Relaxed structures: amorphous SiO2/HfO2 with an oxide layer of 75% Ba and 25% Tl

Each slab has the added oxide between SiO2 below and HfO2 above. Learned potentials melted, quenched and relaxed it. DFT then relaxed only its middle, for up to 12 steps.

A slab (Ba6Hf24O103Si24Tl2), relaxed in r2SCAN:
159
Lattice="10.5 0 0 0 10.5 0 0 0 30" pbc="T T F"
O 4.233 2.712 5.425
O 6.726 3.791 5.355
O 1.91 1.123 5.814
O 9.252 4.657 5.851
Si 5.255 3.833 6.04
O 4.84 5.424 6.019
O 0.233 6.815 6.168
O 0.331 9.541 6.19
Si 3.357 1.663 6.341
Si 7.985 3.82 6.383
O 4.16 0.255 6.569
O 8.543 8.26 6.644
O 8.288 2.269 6.701
Si 10.364 5.351 6.806
Si 10.164 8.204 6.803
Si 1.011 0.326 6.916
O 1.026 4.237 6.949
O 6.202 9.382 7.043
O 4.175 7.852 7.175
Si 4.406 6.244 7.385
Si 4.647 9.438 7.422
O 10.489 1.35 7.621
O 2.946 2.609 7.622
O 5.408 3.419 7.637
Si 7.622 9.087 7.697
O 7.623 4.59 7.773
O 3.037 5.492 7.775
Si 8.918 1.454 7.94
Si 2.288 4.052 7.95
O 8.337 10.475 8.033
O 1.908 10.267 8.14
O 9.9 5.67 8.339
O 10.433 8.205 8.417
Si 6.268 4.406 8.626
O 5.475 5.844 8.593
O 4.267 9.809 8.963
O 7.386 8.302 9.082
O 8.599 2.178 9.337
Si 10.288 6.881 9.345
Si 2.819 10.371 9.446
O 1.789 3.798 9.484
O 2.799 1.37 10.001
O 6.635 3.808 10.087
O 1.126 6.632 10.227
O 9.136 7.083 10.494
Si 1.983 2.626 10.606
Si 7.771 2.743 10.597
Si 7.922 8.155 10.582
O 2.294 9.433 10.62
O 8.509 9.606 11.044
O 3.585 5.799 11.075
O 7.014 1.442 11.251
O 0.589 2.212 11.301
Si 2.132 6.461 11.474
O 3.073 3.152 11.683
O 8.764 3.324 11.738
O 6.805 7.738 11.678
O 4.586 9.248 11.889
Si 7.863 0.261 11.997
Si 2.968 9.251 12.105
Si 3.384 4.639 12.275
O 2.287 7.779 12.412
Si 9.972 2.422 12.514
O 1.833 5.27 12.581
O 9.166 0.93 12.688
Si 5.866 8.657 12.718
O 6.83 10.005 12.988
O 2.499 10.3 13.179
O 4.516 4.468 13.339
Ba 4.452 1.641 13.634
Ba 0.134 9.114 13.737
O 0.019 2.851 13.902
O 5.41 7.877 13.987
Ba 6.62 5.594 14.305
Tl 1.598 5.538 15.402
O 10.322 7.239 15.529
O 5.747 0.706 15.738
O 7.706 7.896 15.723
O 3.401 2.396 15.809
O 10.493 10.001 15.933
O 6.147 3.698 16.04
O 2.428 8.052 16.218
O 8.525 5.442 16.345
Si 8.901 7.031 16.346
Ba 0.972 1.928 16.363
Ba 4.794 8.797 16.541
Ba 8.055 10.43 16.819
Hf 4.936 2.036 16.903
Hf 0.847 8.59 17.151
O 8.551 2.505 17.458
Hf 7.354 4.265 17.519
O 9.401 7.594 17.832
O 4.054 0.565 18.027
Tl 3.909 5.249 17.967
O 1.252 10.197 18.273
O 6.556 6.098 18.35
O 5.675 3.231 18.521
O 0.604 3.196 18.742
O 1.189 7.333 18.937
O 6.37 10.417 18.941
O 9.259 0.244 19.337
Hf 9.255 2.38 19.341
O 4.195 7.259 19.353
O 8.092 4.088 19.503
Hf 4.302 0.156 19.929
Hf 9.769 7.178 19.883
Hf 6.104 7.033 20.08
Hf 1.039 0.02 20.185
O 2.608 1.528 20.184
O 2.66 5.104 20.238
O 7.936 8.094 20.172
Hf 1.723 3.333 20.364
Hf 6.405 3.353 20.399
Hf 2.495 7.18 20.406
O 2.752 9.302 20.409
Hf 7.531 10.234 20.447
O 7.765 1.814 20.647
O 10.373 5.546 20.788
O 0.07 8.759 20.841
O 5.492 8.996 20.845
O 5.175 1.756 20.861
O 0.158 1.883 20.872
O 5.6 5.244 20.851
O 1.37 0.063 22.463
O 6.62 0.068 22.461
O 1.374 3.572 22.465
O 6.624 3.574 22.465
O 1.371 7.062 22.466
O 6.623 7.064 22.466
O 4.091 0.06 22.659
O 9.343 0.066 22.653
O 4.096 3.565 22.665
O 9.345 3.566 22.659
O 4.094 7.062 22.666
O 9.344 7.065 22.663
Hf 5.205 1.812 22.947
Hf 10.457 1.816 22.945
Hf 10.46 5.315 22.949
Hf 5.206 8.812 22.949
Hf 10.457 8.815 22.946
Hf 5.211 5.314 22.953
Hf 2.619 0.058 24.05
Hf 7.871 0.065 24.045
Hf 7.872 3.564 24.049
Hf 2.622 3.562 24.052
Hf 2.62 7.06 24.054
Hf 7.872 7.065 24.052
O 1.323 1.816 24.419
O 6.575 1.818 24.418
O 1.327 5.315 24.427
O 6.578 5.318 24.428
O 1.323 8.812 24.422
O 6.575 8.819 24.42
O 3.764 1.807 24.472
O 9.016 1.812 24.47
O 3.769 5.31 24.478
O 9.019 5.313 24.472
O 3.765 8.812 24.477
O 9.016 8.818 24.471

A slab (Ba6Hf24O103Si24Tl2), relaxed in r2SCAN:
159
Lattice="10.5 0 0 0 10.5 0 0 0 30" pbc="T T F"
O 2.177 1.953 5.161
O 4.917 3.121 5.423
O 10.025 1.533 5.579
O 7.594 2.522 5.675
O 1.139 9.95 5.681
O 7.888 10.375 5.808
Si 1.027 1.058 5.939
Si 3.613 2.255 5.934
O 4.228 0.771 6.107
Si 8.544 1.323 6.223
O 7.317 7.693 6.205
Si 6.32 3.353 6.26
O 6.665 4.953 6.267
O 0.892 7.412 6.419
O 9.104 5.886 6.54
O 3.289 8.769 6.559
Si 1.653 8.799 6.728
O 0.946 4.78 6.761
Si 7.544 6.204 6.847
Si 7.343 9.203 6.808
Si 0.102 6.146 7.069
Si 4.272 9.977 7.077
O 3.107 3.1 7.234
O 5.803 9.532 7.199
O 1.308 1.248 7.544
O 6.145 2.661 7.738
Si 2.081 4.221 7.769
O 8.712 1.345 7.868
O 3.034 5.487 8.124
O 8.376 9.32 8.088
O 1.35 9.315 8.269
O 7.179 6.339 8.426
O 3.615 0.023 8.462
O 10.498 6.438 8.649
Si 2.012 0.276 8.656
Si 8.544 0.18 8.992
O 1.356 3.851 9.172
O 5.347 4.537 9.154
Si 5.84 3.01 9.306
Si 4.062 5.443 9.366
O 4.699 6.907 9.529
Si 6.337 6.974 9.697
O 4.573 2.235 9.944
O 6.472 8.543 9.944
O 9.89 10.488 9.884
O 7.246 0.379 9.979
O 2.205 1.027 10.077
Si 10.168 6.528 10.196
O 7.116 2.98 10.287
Si 1.697 4.501 10.608
O 9.06 5.434 10.599
O 3.272 4.899 10.683
O 9.729 7.983 10.691
Si 3.698 1.17 10.785
Si 6.297 9.868 10.877
O 1.009 5.955 10.962
Si 10.469 9.42 11.008
O 4.688 10.362 10.951
O 6.678 6.231 11.111
O 1.524 9.165 11.059
O 1.2 3.449 11.695
Si 8.02 5.616 11.839
Si 7.427 2.689 11.888
Tl 3.3 8.116 11.895
O 8.866 1.905 12.078
O 3.181 1.676 12.262
O 6.702 9.556 12.385
O 7.713 4.185 12.505
O 9.953 9.982 12.455
O 6.247 2.011 12.677
Si 1.918 2.528 12.848
O 8.585 6.564 12.994
Si 9.673 0.946 13.111
O 0.669 1.649 13.443
Tl 6.465 7.555 13.647
O 2.41 3.695 13.846
Ba 0.461 5.719 13.788
Ba 6.01 0.45 14.492
O 8.948 0.727 14.527
O 3.343 1.699 15.49
Hf 3.436 3.796 15.61
O 4.031 5.813 15.593
O 9.649 5.102 15.849
O 1.321 7.043 15.939
O 3.422 9.078 16.034
Ba 9.949 9.051 16.034
Ba 9.751 2.473 16.327
O 1.895 4.187 16.654
O 7.52 8.435 16.653
Hf 2.766 0.299 16.781
Ba 6.932 5.878 16.827
Hf 3.29 7.212 16.767
O 4.931 3.559 16.997
O 7.013 0.724 17.169
O 0.842 0.667 17.274
Hf 0.386 5.701 17.258
O 4.185 1.017 17.936
Hf 5.964 2.162 17.99
O 7.589 3.471 18.004
O 9.582 6.846 18.217
O 4.91 7.055 18.153
Hf 7.397 9.483 18.254
O 10.46 4.093 18.445
O 2.151 6.571 18.394
O 9.335 9.81 18.571
O 2.355 9.684 18.719
Ba 2.792 3.932 19.1
O 5.601 9.502 19.238
Hf 0.518 0.121 19.447
Hf 8.851 3.709 19.467
Hf 3.94 0.036 19.757
O 9.531 1.812 19.788
O 7.454 7.92 19.792
O 5.651 1.804 19.864
O 2.255 1.453 19.967
Hf 5.368 7.512 20.071
Hf 9.34 7.221 20.165
Hf 2.111 7.359 20.292
O 0.481 8.59 20.297
O 8.205 5.434 20.372
O 0.616 5.906 20.545
O 4.017 5.89 20.507
O 3.756 8.572 20.64
O 7.658 3.223 21.298
O 0.595 3.218 21.44
O 4.053 3.216 21.444
O 0.47 0.583 21.613
O 4.124 0.697 21.68
O 7.604 0.781 21.736
Hf 9.343 2.072 21.91
Hf 2.317 2.208 21.926
Hf 5.898 2.193 21.867
O 2.33 6.629 22.258
O 5.832 6.628 22.252
O 9.345 6.624 22.256
Hf 0.602 5.091 22.456
Hf 4.102 5.094 22.454
Hf 7.607 5.092 22.454
O 2.335 9.199 22.934
O 5.841 9.2 22.922
O 9.335 9.195 22.937
O 2.351 4.105 22.953
O 5.852 4.108 22.951
O 9.351 4.101 22.962
Hf 0.581 10.297 23.482
Hf 4.082 10.3 23.471
Hf 7.584 10.299 23.483
O 2.341 1.135 23.637
O 5.84 1.135 23.639
O 9.342 1.131 23.654
Hf 2.338 7.531 24.063
Hf 5.839 7.536 24.058
Hf 9.341 7.527 24.064
O 0.592 6.277 24.201
O 4.092 6.28 24.195
O 7.592 6.282 24.192
O 0.587 8.717 24.783
O 4.094 8.722 24.774
O 7.581 8.72 24.783

A slab (Ba6Hf24O103Si24Tl2), relaxed in r2SCAN:
159
Lattice="10.5 0 0 0 10.5 0 0 0 29" pbc="T T F"
O 4.544 0.043 5.149
O 7.251 0.693 5.065
O 0.292 7.362 5.096
O 1.915 9.595 5.22
O 9.718 9.804 5.181
O 3.735 7.748 5.29
O 5.562 2.706 5.538
O 0.119 4.393 5.513
Si 5.759 1.071 5.702
Si 0.486 8.895 5.665
Si 3.477 9.357 5.671
Si 8.717 0.44 5.797
O 9.642 1.796 5.795
O 4.323 5.068 5.795
Si 0.344 5.976 5.992
Si 3.5 6.407 6.252
Si 5.507 4.121 6.41
Si 10.071 3.192 6.507
O 6.832 5.11 6.542
O 1.92 6.02 6.47
O 9.479 6.137 6.922
O 5.866 0.78 7.298
O 8.721 3.647 7.272
O 0.529 8.757 7.299
O 3.595 9.379 7.299
O 8.28 10.356 7.268
Si 8.234 5.179 7.409
O 0.654 3.058 7.724
O 4.152 6.838 7.679
O 6.113 8.684 7.684
O 5.189 3.599 7.918
Si 6.819 10.139 7.951
Si 4.563 8.34 8.103
O 0.574 0.648 8.295
O 3.057 1.791 8.59
O 2.763 4.357 8.744
Si 0.458 9.596 8.671
Si 3.933 3.182 8.95
Si 1.201 3.995 8.959
O 8.095 5.551 8.995
Si 1.644 1.445 9.331
O 0.272 5.261 9.293
O 1.616 8.853 9.539
O 9.59 9.414 9.5
O 6.925 10.418 9.534
O 4.5 8.415 9.711
O 1.119 2.808 10.081
Si 9.371 5.586 10.095
O 4.451 3.072 10.435
O 1.85 0.54 10.709
O 9.467 7.099 10.683
Si 9.467 8.678 10.931
Si 1.723 9.444 11.04
Ba 6.495 4.308 11.143
Si 6.985 10.319 11.15
O 9.058 4.604 11.278
Si 4.543 8.572 11.326
O 8.099 9.196 11.594
O 5.513 9.842 11.659
O 7.405 1.268 11.752
O 3.014 8.918 11.798
O 0.316 9.086 11.801
O 4.981 7.242 12.093
Ba 3.063 1.871 12.912
Tl 0.153 5.46 13.155
Si 7.678 1.56 13.382
O 5.591 5.216 13.423
O 6.893 3.002 13.559
O 9.288 1.803 13.664
Si 4.89 6.726 13.725
O 7.195 0.296 14.182
O 3.38 6.487 14.229
O 1.15 2.992 14.27
O 3.031 10.373 14.31
Si 5.837 3.938 14.461
Si 10.149 2.749 14.73
O 4.476 3.146 14.66
O 5.741 7.68 14.671
Tl 1.867 8.498 14.668
O 9.347 4.17 14.87
Ba 5.082 10.139 15.574
O 6.559 4.659 15.718
Ba 9.143 9.993 15.76
Ba 2.75 4.499 16.037
O 9.84 2.144 16.24
O 6.869 2.137 16.451
Hf 8.152 3.694 16.5
Ba 6.442 6.952 17.217
O 8.88 7.983 17.173
O 8.566 5.282 17.822
O 4.325 8.408 17.858
O 4.258 5.635 17.98
O 8.437 0.344 18.084
O 4.723 0.508 18.137
O 1.391 3.008 18.062
O 4.606 2.99 18.079
O 1.279 5.733 18.053
O 1.259 8.237 18.089
O 1.289 0.498 18.17
Hf 6.376 1.822 18.396
O 8.306 2.85 18.363
Hf 10.082 7.018 18.357
Hf 10.127 1.792 18.508
Hf 3.005 1.812 18.647
Hf 2.943 7.127 18.567
O 6.574 8.582 19.374
Hf 4.741 4.49 19.613
Hf 4.791 9.544 19.57
Hf 1.268 4.409 19.666
Hf 8.197 4.44 19.718
Hf 1.224 9.62 19.666
Hf 8.195 9.666 19.677
O 6.418 3.266 19.802
O 9.889 8.497 19.76
O 10.108 3.259 19.91
O 2.998 3.275 20.02
O 6.52 5.711 20.038
O 2.995 8.509 20.036
O 2.994 0.51 20.145
O 6.525 0.533 20.088
O 10.06 0.542 20.131
O 9.95 5.8 20.079
O 2.959 5.814 20.164
O 1.25 4.635 21.784
O 4.75 4.633 21.782
O 8.247 4.635 21.785
O 1.252 9.885 21.781
O 4.748 9.882 21.783
O 8.247 9.884 21.78
O 1.25 1.911 21.977
O 4.749 1.908 21.977
O 8.249 1.911 21.976
O 1.248 7.16 21.975
O 4.749 7.157 21.977
O 8.248 7.159 21.976
Hf 2.998 0.794 22.268
Hf 6.498 0.794 22.267
Hf 9.999 0.797 22.264
Hf 2.998 6.043 22.265
Hf 6.498 6.043 22.268
Hf 9.998 6.045 22.268
Hf 1.25 3.38 23.368
Hf 4.75 3.379 23.366
Hf 8.249 3.379 23.368
Hf 1.25 8.63 23.364
Hf 4.749 8.627 23.366
Hf 8.249 8.63 23.364
O 3 4.671 23.739
O 6.497 4.67 23.74
O 9.999 4.673 23.741
O 2.998 9.92 23.74
O 6.5 9.921 23.739
O 9.998 9.923 23.734
O 2.999 2.23 23.795
O 6.5 2.23 23.794
O 9.999 2.232 23.792
O 2.998 7.479 23.791
O 6.499 7.48 23.793
O 9.999 7.483 23.792

A slab (Ba6Hf24O103Si24Tl2), relaxed in r2SCAN:
159
Lattice="10.5 0 0 0 10.5 0 0 0 30" pbc="T T F"
O 6.674 5.241 5.45
O 9.338 4.465 5.59
O 5.724 2.921 5.694
O 8.583 6.984 5.679
O 5.652 0.36 5.823
O 3.814 4.537 5.905
O 0.122 8.522 5.921
O 7.84 9.416 5.917
O 0.932 2.723 5.966
Si 5.435 4.437 6.148
Si 8.158 5.497 6.079
O 5.369 8.294 6.07
O 1.144 0.239 6.164
O 3.397 1.702 6.257
O 3.029 6.829 6.286
Si 9.041 8.372 6.335
Si 5.002 1.686 6.44
Si 0.051 3.935 6.544
Si 6.322 9.556 6.483
Si 1.845 1.586 6.667
O 1.177 5.092 6.766
O 2.973 9.179 6.811
Si 1.333 9.261 6.768
Si 2.759 5.348 6.867
Si 4.019 7.942 6.902
O 5.596 4.886 7.711
O 8.157 5.403 7.707
O 9.838 3.473 7.939
O 5.412 1.902 7.985
O 8.956 8.503 7.957
O 6.14 9.698 8.101
O 1.737 1.59 8.286
O 4.577 7.365 8.338
O 0.969 8.95 8.325
O 3.217 5.222 8.45
Si 8.679 4.283 8.757
Si 4.744 5.787 8.764
O 9.903 0.354 9.019
Si 9.995 9.21 8.97
O 7.448 3.324 9.215
Si 6.174 2.349 9.338
Si 0.734 1.201 9.567
Si 5.746 10.048 9.611
O 4.207 10.447 9.929
O 6.631 0.898 10.002
O 9.439 4.907 10.034
O 5.178 3.222 10.253
O 5.217 6.012 10.284
O 6.083 8.697 10.401
O 1.646 0.126 10.476
O 7.672 6.663 10.508
O 9.831 8.662 10.469
O 0.203 2.313 10.562
Si 6.198 7.172 10.885
Si 3.112 0.455 11.032
O 3.092 2.085 11.224
Si 8.704 5.685 11.258
Si 4.439 2.94 11.683
Ba 1.22 4.093 11.986
O 9.876 6.534 11.997
Si 9.863 8.208 12.056
O 8.008 4.62 12.219
Ba 8.66 1.227 12.272
O 5.386 1.787 12.351
O 6.047 7.261 12.497
O 3.596 10.396 12.518
O 3.97 4.158 12.557
O 8.352 8.621 12.601
O 6.18 9.888 12.908
O 0.476 8.799 12.973
Tl 2.651 7.478 13.076
Si 5 0.466 13.21
Si 6.892 8.468 13.308
O 9.812 3.411 13.688
Si 8.348 4.12 13.821
O 7.162 3.016 14.041
Ba 5.386 5.424 14.576
O 8.511 0.703 14.716
O 8.12 5.402 14.737
O 5.055 0.809 14.767
O 6.823 8.057 14.824
O 3.493 7.083 15.181
Hf 6.99 1.464 15.535
Tl 9.089 7.435 15.634
Ba 10.348 2.045 16.206
Ba 4.847 9.004 16.351
O 7.687 2.879 16.739
O 6.846 0.093 17.024
O 1.584 3.653 16.997
Ba 2.012 6.542 17.432
O 5.883 7.623 18.283
O 0.705 8.845 18.331
O 1.069 1.286 18.52
O 3.598 1.258 18.526
O 8.959 1.4 18.543
O 3.434 8.638 18.453
Hf 2.392 3.026 18.615
O 3.509 4.74 18.551
O 8.895 5.025 18.576
Hf 7.752 3.229 18.695
O 8.448 8.412 18.745
Hf 7.571 10.324 18.862
O 6.339 4.67 18.988
Hf 2.122 10.099 19.021
Hf 7.363 6.561 19.13
O 6.487 1.827 19.374
O 0.677 6.61 19.81
O 0.884 3.375 19.973
Hf 4.743 8.228 19.993
Hf 10.128 8.4 20
O 5.946 9.926 19.954
Hf 10.221 1.415 20.135
Hf 4.664 5.017 20.134
Hf 4.79 1.207 20.15
Hf 10.149 5 20.189
O 0.811 10.131 20.534
O 3.829 3.081 20.551
O 8.832 3.137 20.553
O 3.515 6.64 20.581
O 6.049 6.66 20.587
O 3.508 10.08 20.621
O 8.812 10.27 20.568
O 8.774 6.653 20.655
O 4.716 4.883 22.248
O 4.722 1.38 22.253
O 9.974 1.388 22.258
O 9.968 4.897 22.255
O 4.724 8.378 22.256
O 9.976 8.402 22.265
O 2.187 4.886 22.441
O 7.44 4.893 22.448
O 2.193 1.387 22.45
O 7.443 1.387 22.454
O 2.194 8.389 22.453
O 7.446 8.391 22.46
Hf 3.304 3.137 22.73
Hf 8.553 3.142 22.735
Hf 3.307 6.635 22.732
Hf 8.558 6.641 22.744
Hf 3.309 10.137 22.737
Hf 8.562 10.142 22.749
Hf 0.72 1.39 23.843
Hf 5.969 1.385 23.841
Hf 0.719 4.89 23.838
Hf 5.965 4.886 23.837
Hf 0.725 8.391 23.848
Hf 5.97 8.384 23.845
O 4.668 3.136 24.207
O 9.919 3.149 24.209
O 4.672 6.629 24.21
O 9.927 6.645 24.218
O 4.673 10.133 24.214
O 9.925 10.149 24.229
O 1.863 3.141 24.26
O 7.11 3.138 24.26
O 1.869 6.636 24.259
O 7.115 6.634 24.269
O 1.868 10.142 24.265
O 7.115 10.138 24.271

A slab (Ba6Hf24O103Si24Tl2), relaxed in r2SCAN:
159
Lattice="10.5 0 0 0 10.5 0 0 0 29" pbc="T T F"
O 9.456 5.36 5.023
O 6.75 5.894 5.045
O 4.896 7.964 5.019
O 4.37 0.25 5.319
O 0.571 7.324 5.319
O 1.628 4.806 5.405
O 2.514 9.02 5.421
O 4.18 5.397 5.477
Si 5.356 6.507 5.638
Si 4.083 9.208 5.743
O 6.089 2.103 5.786
O 3.513 2.834 5.764
Si 8.049 5.33 5.85
Si 0.357 5.767 5.758
O 0.042 10.028 5.773
Si 1.043 8.726 5.98
Si 4.574 1.642 6.137
Si 3.06 4.377 6.078
O 7.927 3.803 6.358
O 8.487 1.21 6.555
Si 7.349 2.369 6.767
Si 9.803 0.37 6.977
O 8.207 6.273 7.17
O 5.62 6.753 7.221
O 4.476 9.098 7.324
O 0.142 5.611 7.379
O 1.114 8.47 7.572
O 4.504 1.344 7.742
O 0.369 1.413 7.682
O 2.906 4.525 7.701
O 9.441 9.755 8.106
Si 4.758 7.742 8.158
O 6.78 2.412 8.303
Si 9.351 6.058 8.284
O 3.315 7.041 8.324
Si 0.017 8.71 8.73
Si 5.212 2.539 8.772
Si 3.557 5.367 8.831
O 4.914 4.247 8.939
O 9.662 7.397 9.113
Si 0.71 1.778 9.25
O 8.93 4.915 9.349
O 1.187 3.301 9.53
O 5.436 7.891 9.613
O 1.903 0.827 9.825
O 9.833 1.455 10.011
O 0.703 9.089 10.168
O 4.941 1.999 10.259
O 2.869 5.244 10.271
O 3.352 9.198 10.467
Si 1.978 9.991 10.735
O 7.378 1.605 10.83
Si 1.651 4.238 10.809
Si 9.306 4.903 10.953
Si 4.844 8.74 10.95
O 5.781 10.055 10.985
O 0.393 5.276 11.099
Si 5.911 1.13 11.251
Si 8.904 1.766 11.303
Ba 5.861 5.53 11.397
O 9.105 3.402 11.57
O 8.412 5.973 11.718
O 2.046 3.471 12.117
O 4.962 7.796 12.207
O 1.842 10.244 12.319
O 9.272 0.902 12.567
Ba 9.62 8.018 12.736
O 5.563 1.43 12.775
O 5.645 4.072 13.342
Si 5.762 2.582 13.94
Ba 0.296 2.874 13.857
Tl 3.194 5.119 13.936
Si 1.842 10.123 13.982
O 1.459 8.56 14.263
Tl 7.901 4.679 14.494
O 7.777 8.26 14.544
O 0.788 0.591 14.631
O 3.358 10.355 14.633
O 7.167 2.402 14.674
O 4.481 2.293 14.919
Ba 8.505 0.301 15.07
Ba 4.984 7.993 15.274
O 2.02 3.746 15.409
O 10.083 6.504 15.423
Si 4.149 0.897 15.663
O 5.531 0.148 16.079
Hf 0.947 7.72 16.057
O 6.711 6.042 16.179
O 2.733 6.693 16.192
Hf 8.395 7.44 16.212
O 9.857 8.879 16.515
O 3.196 1.284 16.946
Hf 1.948 3.1 17.16
O 0.203 2.199 17.252
O 7.301 8.61 17.534
O 8.077 0.834 17.663
Hf 6.373 10.416 18.041
O 1.216 4.732 18.066
Hf 2.716 6.042 18.125
O 4.712 6.796 18.073
O 1.319 7.607 18.109
O 4.458 9.428 18.087
O 3.687 4.074 18.194
Hf 6.416 5.741 18.163
O 8.332 6.391 18.233
Hf 9.93 0.757 18.447
O 1.288 10.322 18.521
Hf 3.17 0.31 18.874
O 5.277 1.413 18.995
O 6.383 4.015 19.083
O 9.594 9.441 19.435
Ba 9.673 4.302 19.538
Hf 8.157 8.037 19.538
Hf 4.663 3.163 19.648
Hf 4.677 8.141 19.667
Hf 0.955 8.6 19.79
O 6.457 9.342 19.794
O 9.858 1.754 20.045
O 2.947 1.955 19.988
O 3.009 6.738 20.027
O 6.404 6.82 20.012
O 9.96 7.079 20.138
O 2.956 9.245 20.131
O 1.153 0.026 21.681
O 4.663 0.026 21.683
O 8.154 0.024 21.686
O 1.153 5.276 21.682
O 4.66 5.277 21.684
O 8.154 5.274 21.685
O 1.152 2.55 21.874
O 8.152 2.549 21.882
O 4.655 2.551 21.876
O 1.155 7.801 21.873
O 4.657 7.801 21.877
O 8.155 7.8 21.879
Hf 2.905 1.437 22.165
Hf 6.404 1.434 22.17
Hf 9.902 1.434 22.168
Hf 2.905 6.687 22.165
Hf 6.406 6.684 22.169
Hf 9.904 6.685 22.167
Hf 1.154 4.021 23.263
Hf 4.655 4.021 23.266
Hf 8.153 4.02 23.269
Hf 1.156 9.271 23.264
Hf 4.658 9.271 23.266
Hf 8.156 9.27 23.268
O 2.906 0.063 23.634
O 6.405 0.061 23.644
O 9.905 0.063 23.641
O 2.903 5.313 23.635
O 6.404 5.311 23.642
O 9.903 5.313 23.64
O 2.902 2.873 23.689
O 6.401 2.87 23.696
O 9.905 2.872 23.693
O 2.905 8.123 23.691
O 6.406 8.12 23.695
O 9.908 8.122 23.691

A slab (Ba6Hf24O103Si24Tl2), relaxed in r2SCAN:
159
Lattice="10.5 0 0 0 10.5 0 0 0 29" pbc="T T F"
O 3.771 7.743 5.049
O 9.585 5.311 5.153
O 9.933 0.17 5.327
O 9.465 2.635 5.276
O 1.26 6.575 5.326
O 5.697 9.625 5.33
O 1.648 9.165 5.427
O 7.476 1.032 5.69
Si 2.315 7.725 5.746
O 9.752 8.157 5.706
O 6.062 6.858 5.821
Si 5.131 8.196 5.836
Si 10.224 6.617 5.891
Si 9.016 1.282 6.044
O 4.958 1.707 6.027
Si 0.182 9.459 6.043
Si 9.757 3.975 6.081
Si 6.038 0.501 6.153
O 5.662 4.224 6.395
O 0.708 3.971 6.798
Si 4.71 3.021 6.965
O 3.136 3.356 6.993
Si 5.891 5.716 6.995
O 8.655 4.036 7.27
O 2.402 7.455 7.356
O 4.741 8.423 7.407
O 9.818 6.382 7.462
O 0.458 9.829 7.619
O 6.136 0.165 7.713
O 9.345 1.273 7.664
Si 1.774 3.389 7.863
O 4.539 5.926 7.886
O 7.151 5.95 7.983
Si 8.667 5.42 8.103
Si 3.788 7.325 8.163
O 1.317 1.88 8.294
Si 0.189 0.711 8.453
O 5.104 2.772 8.509
O 2.086 4.411 9.09
Si 5.607 10.294 9.188
O 3.98 10.153 9.397
O 8.92 5.698 9.695
O 3.363 6.99 9.676
Si 5.895 2.62 9.919
O 6.266 8.985 9.914
O 10.352 0.303 9.992
O 6.142 1.021 10.105
O 7.272 3.378 10.079
Si 2.345 5.702 10.139
O 0.885 6.349 10.171
O 9.758 8.233 10.594
O 1.812 9.2 10.628
Ba 5.957 5.642 10.711
Si 9.896 6.566 10.729
Si 0.25 9.473 10.947
Si 3.28 9.849 10.865
O 4.895 3.166 11.081
O 2.919 5.255 11.527
Si 5.986 8.89 11.564
O 3.124 0.735 11.659
O 4.322 8.878 11.652
Ba 8.306 1.511 11.857
O 9.645 6.069 12.209
O 6.499 7.521 12.175
O 6.611 10.111 12.36
O 10.429 9.956 12.466
Si 5 3.31 12.752
Ba 1.089 4.09 12.876
Si 3.111 1.19 13.239
O 3.498 2.779 13.229
O 5.342 4.803 13.166
O 6.125 2.256 13.253
O 1.548 1.096 13.703
O 1.973 8.921 13.82
Ba 8.458 7.916 13.875
Si 0.892 10.062 13.911
O 4.132 0.383 14.141
O 8.221 0.451 14.149
Ba 4.263 7.232 14.053
Hf 6.16 0.379 14.34
O 6.157 9.032 15.068
O 1.333 4.209 15.19
O 10.424 10.106 15.207
O 9.674 2.622 15.424
Tl 1.106 6.852 15.62
O 7.025 6.696 15.75
Hf 8.896 0.835 15.966
O 6.749 1.309 16.013
Si 0.229 3.636 16.192
Ba 6.801 4.225 16.245
O 3.405 6.49 16.315
O 9.846 4.933 16.701
Tl 2.896 0.6 16.866
Hf 6.598 8.191 16.924
O 7.993 9.821 17.284
O 0.875 2.83 17.457
O 5.208 9.8 17.569
O 8.327 1.906 17.84
O 4.88 2.007 17.849
Hf 6.502 0.842 18.067
O 1.148 6.899 18.087
O 5.111 4.745 18.21
Hf 3.609 6.07 18.189
O 8.16 7.476 18.211
Hf 9.59 5.931 18.427
O 5.277 7.396 18.369
O 7.927 4.771 18.621
O 2.846 9.665 19.003
O 10.369 9.717 18.968
O 2.8 4.431 19.14
Hf 1.292 3.073 19.403
Hf 8.528 3.097 19.439
Hf 4.589 3.21 19.35
Hf 1.317 8.411 19.399
Hf 4.65 8.969 19.399
Hf 8.615 9 19.379
O 10.271 4.46 19.572
O 6.675 9.808 19.64
O 6.579 2.203 19.838
O 3.002 1.994 19.93
O 3.19 7.3 19.904
O 10.142 1.929 19.983
O 9.968 7.358 19.995
O 4.839 3.207 21.545
O 8.337 3.209 21.548
O 1.333 3.208 21.551
O 1.338 8.459 21.561
O 4.84 8.46 21.561
O 8.341 8.462 21.563
O 1.337 0.681 21.749
O 4.838 0.68 21.748
O 1.339 5.933 21.749
O 4.839 5.934 21.744
O 8.338 5.936 21.75
O 8.338 0.681 21.756
Hf 3.088 1.798 22.031
Hf 6.588 1.796 22.033
Hf 10.087 1.799 22.037
Hf 3.089 7.05 22.042
Hf 6.588 7.051 22.041
Hf 10.089 7.051 22.043
Hf 1.338 4.462 23.135
Hf 4.838 4.46 23.13
Hf 8.336 4.46 23.133
Hf 1.338 9.715 23.144
Hf 4.837 9.715 23.145
Hf 8.338 9.713 23.148
O 3.089 3.169 23.501
O 6.587 3.166 23.502
O 10.084 3.168 23.508
O 3.088 8.421 23.515
O 6.589 8.418 23.517
O 10.091 8.421 23.518
O 3.088 0.364 23.566
O 6.584 0.362 23.569
O 10.089 0.364 23.57
O 3.09 5.609 23.563
O 6.586 5.608 23.562
O 10.088 5.609 23.563
